Relaxed surfaces of Nb2WSi2 (P4/mbm)

Miller indices refer to the conventional cell with roughly a = 6.6 Å, c = 3.4 Å. A slab's termination, or an adsorbate's site, needn't be the most stable one. Unless it was free, the lattice is the bulk crystal's, which may come from another functional.

A (201) slab (20 Nb, 20 Si and 10 W atoms), relaxed in r2SCAN:
50
Lattice="6.5803 0 0 0 9.6491 0 0 0 25.6574" pbc="T T F"
Si 4.214 4.404 7.261
Si 5.656 9.229 7.261
Nb 4.403 1.749 7.862
Nb 5.468 6.574 7.862
Si 2.371 3.309 8.297
W 6.533 4.024 8.257
Si 0.919 8.134 8.297
W 3.338 8.849 8.257
Nb 1.133 1.079 8.491
Nb 2.157 5.904 8.491
Si 5.785 2.198 9.845
Si 4.085 7.023 9.845
Nb 4.381 4.342 10.075
Nb 5.489 9.166 10.075
W 3.315 1.629 10.339
W 6.556 6.453 10.339
Nb 1.16 3.651 10.781
Nb 2.13 8.475 10.781
Si 0.865 1.026 11.064
Si 2.425 5.85 11.064
Si 5.733 4.782 12.2
Si 4.137 9.606 12.2
Nb 5.461 2.136 12.461
Nb 4.41 6.96 12.461
W 3.29 4.208 12.829
W 0 9.033 12.829
Nb 2.171 1.457 13.197
Nb 1.119 6.281 13.197
Si 0.847 3.635 13.458
Si 2.443 8.459 13.458
Si 4.155 2.566 14.594
Si 5.715 7.391 14.594
Nb 5.42 4.766 14.876
Nb 4.45 9.591 14.876
W 0.025 1.963 15.319
W 3.265 6.788 15.319
Nb 2.199 4.075 15.583
Nb 1.091 8.899 15.583
Si 2.495 1.394 15.813
Si 0.795 6.218 15.813
Nb 4.423 2.513 17.167
Nb 5.447 7.337 17.167
Si 5.661 0.283 17.36
W 0.048 4.392 17.4
Si 4.209 5.108 17.36
W 3.243 9.217 17.4
Nb 1.112 1.843 17.796
Nb 2.178 6.667 17.796
Si 2.366 4.012 18.397
Si 0.924 8.837 18.397

A (211) slab (40 Nb, 40 Si and 20 W atoms), relaxed in r2SCAN:
100
Lattice="9.6491 0 0 -4.4875 14.0129 0 0 0 26.08" pbc="T T F"
W 1.642 0.583 7.863
Si 4.398 3.278 8.14
Si -1.575 6.875 8.122
Si -2.682 10.224 8.119
Si 1.045 13.846 8.11
Si -0.54 1.912 8.289
Nb 0.956 6.39 8.37
Si -3.745 12.312 8.441
Nb 3.603 13.45 8.367
Si 3.31 5.324 8.584
Si 2.113 8.865 8.563
Nb -1.099 12.404 8.623
Nb 1.675 3.219 8.702
W -0.864 4.422 8.742
Nb 5.959 5.444 8.665
Nb 4.32 10.246 8.734
W 1.737 11.426 8.723
Nb 6.543 2.145 9.044
Nb -0.514 9.152 9.056
W 3.694 1.15 9.392
W 6.5 8.243 9.674
Nb 3.688 7.318 10.268
Nb 1.046 0.282 10.361
Si 8.121 0.714 10.529
Si 1.077 7.7 10.52
Si -0.042 11.169 10.547
Si 7.016 4.151 10.561
W 1.641 5.155 10.72
W 4.211 12.135 10.691
Nb 4.362 3.995 10.82
Nb -1.174 6.362 10.775
Nb -2.719 11.005 10.816
Nb 1.424 13.363 10.761
Si 2.224 2.603 11.042
Si 5.848 6.186 11.105
Si 4.803 9.618 11.066
Si -1.209 13.195 11.074
Nb -0.431 3.005 11.178
Nb 2.151 9.999 11.176
W -0.62 9.08 11.885
W 6.501 2.094 11.952
Nb 3.709 1.15 12.637
Si -0.047 4.97 12.74
Nb 6.288 8.149 12.676
Si 2.542 11.977 12.741
Si 1.053 1.464 12.798
Si 3.63 8.46 12.769
Nb 8.501 0.159 12.987
W 4.208 5.983 13.04
Nb 1.449 7.138 12.975
W -2.86 12.989 13.04
Nb 6.968 4.827 13.105
Nb -0.084 11.807 13.093
Si 4.786 3.505 13.311
Si -1.186 6.995 13.34
Si -2.286 10.502 13.282
Si 1.387 14.001 13.339
Nb 2.129 3.817 13.404
Nb 4.708 10.815 13.443
W 1.915 9.871 14.128
W -0.613 2.885 14.195
Nb 6.266 1.966 14.904
Nb -0.801 8.961 14.902
Si 3.614 2.347 15.014
Si 2.568 5.78 14.975
Si 6.192 9.362 15.038
Si 5.138 12.783 15.006
Nb 1.487 0.96 15.264
Nb -0.059 5.603 15.305
Nb 4.054 7.97 15.26
Nb 2.505 12.615 15.319
W 6.776 6.811 15.36
W -0.281 13.843 15.389
Si 8.459 0.796 15.533
Si 1.4 7.815 15.519
Si 7.339 4.266 15.56
Si 0.296 11.251 15.551
Nb -2.279 11.684 15.719
Nb 4.729 4.647 15.812
W 1.916 3.722 16.406
W 4.723 10.815 16.688
Nb -0.718 2.813 17.024
Nb 1.874 9.82 17.036
Nb 4.097 1.719 17.346
W -0.369 7.544 17.338
W 6.68 0.54 17.357
Nb 2.457 6.521 17.415
Nb 6.742 8.746 17.378
Si 6.303 3.1 17.517
Si 5.107 6.641 17.496
Nb 5.028 13.574 17.457
Si -1.975 13.667 17.639
Nb 7.461 5.576 17.71
Nb 0.327 12.529 17.713
Si -0.692 10.053 17.791
Si 4.019 8.688 17.94
Si 1.449 1.741 17.961
Si 0.343 5.09 17.958
Si 2.884 12.132 17.97
W -2.874 11.382 18.217

A (111) slab (32 Nb, 32 Si and 16 W atoms), relaxed in r2SCAN:
80
Lattice="9.3059 0 0 0 11.6792 0 0 0 26.0263" pbc="T T F"
Si 1.13 10.735 7.406
Si 3.523 10.735 7.406
Nb 2.326 1.393 8.015
Si 2.326 4.067 7.967
Si 6.979 10.034 7.993
Nb 6.979 7.479 8.067
Nb 5.347 0.219 8.879
Nb 8.612 0.219 8.879
Nb 0.713 5.975 8.935
Nb 3.94 5.975 8.935
W 4.726 9.083 8.884
W 9.233 9.083 8.884
Si 6.979 2.342 8.988
W 0.062 3.29 9.018
W 4.591 3.29 9.018
Si 2.326 8.122 8.983
Nb 6.979 4.814 9.744
Nb 2.326 10.616 9.822
Si 5.779 7.173 10.244
Si 8.18 7.173 10.244
Si 1.134 1.316 10.253
Si 3.519 1.316 10.253
Nb 2.326 3.642 10.659
Nb 6.979 9.522 10.659
Si 6.979 0.437 10.875
Si 2.326 6.291 10.907
Nb 5.39 2.416 11.591
Nb 8.569 2.416 11.591
W 0.015 5.316 11.559
W 4.638 5.316 11.559
Nb 0.74 8.262 11.609
Nb 3.913 8.262 11.609
W 4.663 11.15 11.56
W 9.296 11.15 11.56
Si 6.979 4.431 12.256
Si 2.326 10.254 12.308
Nb 2.326 1.128 12.617
Nb 6.979 6.977 12.591
Si 1.123 3.476 13.018
Si 3.53 3.476 13.018
Si 5.776 9.317 13.009
Si 8.183 9.317 13.009
Nb 2.326 5.817 13.435
Nb 6.979 11.665 13.409
Si 6.979 2.539 13.718
Si 2.326 8.363 13.77
Nb 5.393 4.531 14.417
Nb 8.566 4.531 14.417
Nb 0.737 10.377 14.435
Nb 3.916 10.377 14.435
W 0.01 1.643 14.467
W 4.643 1.643 14.467
W 4.668 7.477 14.467
W 9.291 7.477 14.467
Si 6.979 6.502 15.119
Si 2.326 0.677 15.151
Nb 2.326 3.271 15.368
Nb 6.979 9.151 15.367
Si 1.126 5.62 15.782
Si 3.527 5.62 15.782
Si 5.787 11.477 15.773
Si 8.172 11.477 15.773
Nb 6.979 2.177 16.204
Nb 2.326 7.979 16.282
Si 6.979 4.672 17.043
W 4.715 9.503 17.008
W 9.244 9.503 17.008
Si 2.326 10.451 17.038
Nb 0.694 0.895 17.148
Nb 3.959 0.895 17.148
W 0.073 3.71 17.142
W 4.58 3.71 17.142
Nb 5.366 6.818 17.091
Nb 8.593 6.818 17.091
Si 2.326 2.759 18.033
Nb 2.326 5.314 17.96
Nb 6.979 11.4 18.011
Si 6.979 8.726 18.059
Si 5.783 2.058 18.62
Si 8.176 2.058 18.62

A (221) slab (24 Nb, 24 Si and 12 W atoms), relaxed in r2SCAN:
60
Lattice="9.3059 0 0 4.6529 8.4531 0 0 0 26.4339" pbc="T T F"
Si 6.969 2.417 7.306
Nb 5.32 4.379 7.729
Si 10.367 6.015 8.234
Si 3.439 6.061 8.178
Nb 11.569 8.447 8.218
W 4.699 2.025 8.614
W 9.22 2.054 8.607
Si 2.3 1.123 8.823
Nb 2.236 3.699 8.88
Si 7.063 5.484 9.174
Nb 5.342 7.504 9.399
Nb 8.641 7.537 9.433
Nb 7.05 2.974 9.974
Si 8.182 0.576 10.349
W 4.642 4.81 10.28
W 9.315 4.794 10.29
Si 5.802 0.604 10.391
Nb 11.635 6.646 10.646
Si 6.974 8.403 11.227
Nb 10.044 2.042 11.289
Nb 3.916 2.07 11.288
Si 2.324 4.18 11.293
Nb 6.972 5.858 11.831
W 4.657 7.702 12.171
W 9.297 7.737 12.204
Si 5.793 3.535 12.278
Si 8.187 3.531 12.293
Nb 6.988 1.2 12.659
Si 11.641 7.137 13.143
Nb 3.913 4.973 13.236
Nb 10.046 5.019 13.198
Si 2.317 2.855 13.291
Nb 2.318 0.34 13.775
Si 5.771 6.461 14.141
W 4.661 2.255 14.229
Si 8.166 6.457 14.156
W 9.302 2.29 14.263
Nb 6.987 4.135 14.603
Si 11.635 5.812 15.141
Nb 10.043 7.922 15.146
Nb 13.221 7.95 15.145
Si 6.985 1.59 15.207
Nb 2.324 3.346 15.788
Si 3.504 0.935 16.043
Si 1.124 0.963 16.085
W 4.644 5.198 16.144
W 9.317 5.183 16.154
Nb 6.909 7.019 16.46
Nb 5.318 2.455 17.001
Nb 8.617 2.488 17.035
Si 6.895 4.509 17.26
Si 7.006 0.416 17.611
Nb 11.723 6.293 17.554
W 4.739 7.938 17.827
W 9.259 7.967 17.82
Nb 2.39 1.545 18.216
Si 3.592 3.978 18.2
Si 10.52 3.931 18.256
Nb 8.639 5.613 18.705
Si 6.99 7.576 19.128
